Relaxed structures: Au6Cu2Zn

In Au6Cu2Zn, every Au atom was replaced by Ni, Pd, Ag or Pt. Each began in the structure of Au6Cu2Zn, and the atoms and the lattice relaxed within its symmetry.

Au6Cu2Zn (Fmmm), relaxed in PBEsol (our DFT code):
{"group": "Fmmm", "cell": {"a": 4.096, "b": 11.033, "c": 12.245}, "sites": [["Au", "8h", 0, 0.1552, 0.5], ["Au", "16m", 0, 0.1556, 0.1669], ["Cu", "8i", 0, 0, 0.3316], ["Zn", "4a", 0, 0, 0]]}

Au6Cu2Zn (Fmmm), relaxed in optB88-vdW (VASP):
{"group": "Fmmm", "cell": {"a": 4.178, "b": 11.293, "c": 12.42}, "sites": [["Au", "8h", 0, 0.1541, 0.5], ["Au", "16m", 0, 0.1552, 0.1668], ["Cu", "8i", 0, 0, 0.3309], ["Zn", "4a", 0, 0, 0]]}

Au6Cu2Zn (Fmmm), relaxed in r2SCAN+rVV10 (our DFT code):
{"group": "Fmmm", "cell": {"a": 4.116, "b": 11.054, "c": 12.277}, "sites": [["Au", "8h", 0, 0.1544, 0.5], ["Au", "16m", 0, 0.1549, 0.1668], ["Cu", "8i", 0, 0, 0.3316], ["Zn", "4a", 0, 0, 0]]}

Au6Cu2Zn (Fmmm), relaxed in HSE12s (our DFT code) (doubtful: it relaxed to a cell whose proportions differ from the given one's by over 8%):
{"group": "Fmmm", "cell": {"a": 4.007, "b": 11.931, "c": 12.099}, "sites": [["Au", "8h", 0, 0.1557, 0.5], ["Au", "16m", 0, 0.1567, 0.1667], ["Cu", "8i", 0, 0, 0.3307], ["Zn", "4a", 0, 0, 0]]}

Au6Cu2Zn (Fmmm), relaxed in HSE06 (our DFT code) (doubtful: it relaxed to a cell whose proportions differ from the given one's by over 8%):
{"group": "Fmmm", "cell": {"a": 4.006, "b": 11.91, "c": 12.073}, "sites": [["Au", "8h", 0, 0.1555, 0.5], ["Au", "16m", 0, 0.1564, 0.1667], ["Cu", "8i", 0, 0, 0.3307], ["Zn", "4a", 0, 0, 0]]}

Ni6Cu2Zn (Fmmm), spin-polarized, relaxed in PBEsol (our DFT code):
{"group": "Fmmm", "cell": {"a": 3.515, "b": 10.482, "c": 10.542}, "sites": [["Cu", "8i", 0, 0, 0.3318], ["Ni", "8h", 0, 0.1703, 0.5], ["Ni", "16m", 0, 0.1704, 0.1669], ["Zn", "4a", 0, 0, 0]]}

Ni6Cu2Zn (Fmmm), spin-polarized, relaxed in r2SCAN+rVV10 (our DFT code):
{"group": "Fmmm", "cell": {"a": 3.515, "b": 10.52, "c": 10.531}, "sites": [["Cu", "8i", 0, 0, 0.3318], ["Ni", "8h", 0, 0.1709, 0.5], ["Ni", "16m", 0, 0.171, 0.1668], ["Zn", "4a", 0, 0, 0]]}

Ni6Cu2Zn (Fmmm), spin-polarized, relaxed in HSE12s (our DFT code) (doubtful):
{"group": "Fmmm", "cell": {"a": 3.841, "b": 10.507, "c": 11.324}, "sites": [["Cu", "8h", 0, 0.1662, 0.5], ["Ni", "8i", 0, 0, 0.3307], ["Ni", "16m", 0, 0.1695, 0.1646], ["Zn", "4a", 0, 0, 0]]}

Pd6Cu2Zn (Fmmm), relaxed in PBEsol (our DFT code):
{"group": "Fmmm", "cell": {"a": 3.895, "b": 10.793, "c": 11.7}, "sites": [["Cu", "8i", 0, 0, 0.3305], ["Pd", "8h", 0, 0.1581, 0.5], ["Pd", "16m", 0, 0.1594, 0.1665], ["Zn", "4a", 0, 0, 0]]}

Pd6Cu2Zn (Fmmm), relaxed in r2SCAN+rVV10 (our DFT code):
{"group": "Fmmm", "cell": {"a": 3.919, "b": 10.741, "c": 11.768}, "sites": [["Cu", "8i", 0, 0, 0.3305], ["Pd", "8h", 0, 0.1571, 0.5], ["Pd", "16m", 0, 0.1586, 0.1664], ["Zn", "4a", 0, 0, 0]]}

Pd6Cu2Zn (Fmmm), relaxed in HSE12s (our DFT code):
{"group": "Fmmm", "cell": {"a": 4.004, "b": 10.606, "c": 11.999}, "sites": [["Cu", "8i", 0, 0, 0.3302], ["Pd", "8h", 0, 0.1561, 0.5], ["Pd", "16m", 0, 0.1586, 0.1658], ["Zn", "4a", 0, 0, 0]]}

Pd6Cu2Zn (Fmmm), relaxed in HSE06 (our DFT code):
{"group": "Fmmm", "cell": {"a": 3.968, "b": 10.791, "c": 11.881}, "sites": [["Cu", "8i", 0, 0, 0.3304], ["Pd", "8h", 0, 0.157, 0.5], ["Pd", "16m", 0, 0.159, 0.1661], ["Zn", "4a", 0, 0, 0]]}

Ag6Cu2Zn (Fmmm), relaxed in PBEsol (our DFT code):
{"group": "Fmmm", "cell": {"a": 4.033, "b": 11.213, "c": 12.055}, "sites": [["Ag", "8h", 0, 0.1582, 0.5], ["Ag", "16m", 0, 0.1581, 0.1671], ["Cu", "8i", 0, 0, 0.3314], ["Zn", "4a", 0, 0, 0]]}

Ag6Cu2Zn (Fmmm), relaxed in r2SCAN+rVV10 (our DFT code):
{"group": "Fmmm", "cell": {"a": 4.051, "b": 11.252, "c": 12.096}, "sites": [["Ag", "8h", 0, 0.158, 0.5], ["Ag", "16m", 0, 0.1577, 0.1672], ["Cu", "8i", 0, 0, 0.3318], ["Zn", "4a", 0, 0, 0]]}

Ag6Cu2Zn (Fmmm), relaxed in HSE12s (our DFT code):
{"group": "Fmmm", "cell": {"a": 4.113, "b": 11.573, "c": 12.309}, "sites": [["Ag", "8h", 0, 0.1592, 0.5], ["Ag", "16m", 0, 0.1584, 0.1672], ["Cu", "8i", 0, 0, 0.3324], ["Zn", "4a", 0, 0, 0]]}

Ag6Cu2Zn (Fmmm), relaxed in HSE06 (our DFT code):
{"group": "Fmmm", "cell": {"a": 4.113, "b": 11.501, "c": 12.255}, "sites": [["Ag", "8h", 0, 0.1588, 0.5], ["Ag", "16m", 0, 0.1582, 0.1672], ["Cu", "8i", 0, 0, 0.332], ["Zn", "4a", 0, 0, 0]]}

Pt6Cu2Zn (Fmmm), relaxed in PBEsol (our DFT code):
{"group": "Fmmm", "cell": {"a": 3.873, "b": 11.18, "c": 11.631}, "sites": [["Cu", "8i", 0, 0, 0.3312], ["Pt", "8h", 0, 0.1592, 0.5], ["Pt", "16m", 0, 0.16, 0.1667], ["Zn", "4a", 0, 0, 0]]}

Pt6Cu2Zn (Fmmm), relaxed in optB88-vdW (VASP):
{"group": "Fmmm", "cell": {"a": 3.936, "b": 11.382, "c": 11.796}, "sites": [["Cu", "8i", 0, 0, 0.3309], ["Pt", "8h", 0, 0.1588, 0.5], ["Pt", "16m", 0, 0.1598, 0.1666], ["Zn", "4a", 0, 0, 0]]}

Pt6Cu2Zn (Fmmm), relaxed in r2SCAN+rVV10 (our DFT code):
{"group": "Fmmm", "cell": {"a": 3.882, "b": 11.191, "c": 11.639}, "sites": [["Cu", "8i", 0, 0, 0.3311], ["Pt", "8h", 0, 0.1586, 0.5], ["Pt", "16m", 0, 0.1595, 0.1666], ["Zn", "4a", 0, 0, 0]]}

Pt6Cu2Zn (Fmmm), relaxed in HSE12s (our DFT code):
{"group": "Fmmm", "cell": {"a": 3.874, "b": 11.43, "c": 11.574}, "sites": [["Cu", "8i", 0, 0, 0.3309], ["Pt", "8h", 0, 0.1601, 0.5], ["Pt", "16m", 0, 0.161, 0.1666], ["Zn", "4a", 0, 0, 0]]}

Pt6Cu2Zn (Fmmm), relaxed in HSE06 (our DFT code):
{"group": "Fmmm", "cell": {"a": 3.885, "b": 11.392, "c": 11.6}, "sites": [["Cu", "8i", 0, 0, 0.331], ["Pt", "8h", 0, 0.16, 0.5], ["Pt", "16m", 0, 0.1607, 0.1667], ["Zn", "4a", 0, 0, 0]]}

Pt6Cu2Zn (Fmmm), relaxed in LDA (SIESTA):
{"group": "Fmmm", "cell": {"a": 3.847, "b": 11.071, "c": 11.557}, "sites": [["Cu", "8i", 0, 0, 0.3314], ["Pt", "8h", 0, 0.1591, 0.5], ["Pt", "16m", 0, 0.1598, 0.1667], ["Zn", "4a", 0, 0, 0]]}

Pt6Cu2Zn (Fmmm), held on the lattice of Au6Cu2Zn, relaxed in r2SCAN (our DFT code):
{"group": "Fmmm", "cell": {"a": 4.138, "b": 11.178, "c": 12.285}, "sites": [["Cu", "8i", 0, 0, 0.3299], ["Pt", "8h", 0, 0.1579, 0.5], ["Pt", "16m", 0, 0.16, 0.1661], ["Zn", "4a", 0, 0, 0]]}

Pt6Cu2Zn (Fmmm), held on the lattice of Au6Cu2Zn, relaxed in PBEsol (our DFT code):
{"group": "Fmmm", "cell": {"a": 4.096, "b": 11.034, "c": 12.244}, "sites": [["Cu", "8i", 0, 0, 0.3304], ["Pt", "8h", 0, 0.1588, 0.5], ["Pt", "16m", 0, 0.1604, 0.1664], ["Zn", "4a", 0, 0, 0]]}

Pt6Cu2Zn (Fmmm), held on the lattice of Au6Cu2Zn, relaxed in r2SCAN+rVV10 (our DFT code):
{"group": "Fmmm", "cell": {"a": 4.116, "b": 11.053, "c": 12.276}, "sites": [["Cu", "8i", 0, 0, 0.3302], ["Pt", "8h", 0, 0.1577, 0.5], ["Pt", "16m", 0, 0.1597, 0.1662], ["Zn", "4a", 0, 0, 0]]}

Pt6Cu2Zn (Fmmm), held on the lattice of Au6Cu2Zn, relaxed in HSE12s (our DFT code) (doubtful: it relaxed to a cell whose proportions differ from the given one's by over 8%):
{"group": "Fmmm", "cell": {"a": 4.006, "b": 11.939, "c": 12.093}, "sites": [["Cu", "8i", 0, 0, 0.3297], ["Pt", "8h", 0, 0.1614, 0.5], ["Pt", "16m", 0, 0.1634, 0.1662], ["Zn", "4a", 0, 0, 0]]}

Pt6Cu2Zn (Fmmm), held on the lattice of Au6Cu2Zn, relaxed in HSE06 (our DFT code) (doubtful: it relaxed to a cell whose proportions differ from the given one's by over 8%):
{"group": "Fmmm", "cell": {"a": 4.009, "b": 11.908, "c": 12.066}, "sites": [["Cu", "8i", 0, 0, 0.3298], ["Pt", "8h", 0, 0.1615, 0.5], ["Pt", "16m", 0, 0.1629, 0.1664], ["Zn", "4a", 0, 0, 0]]}
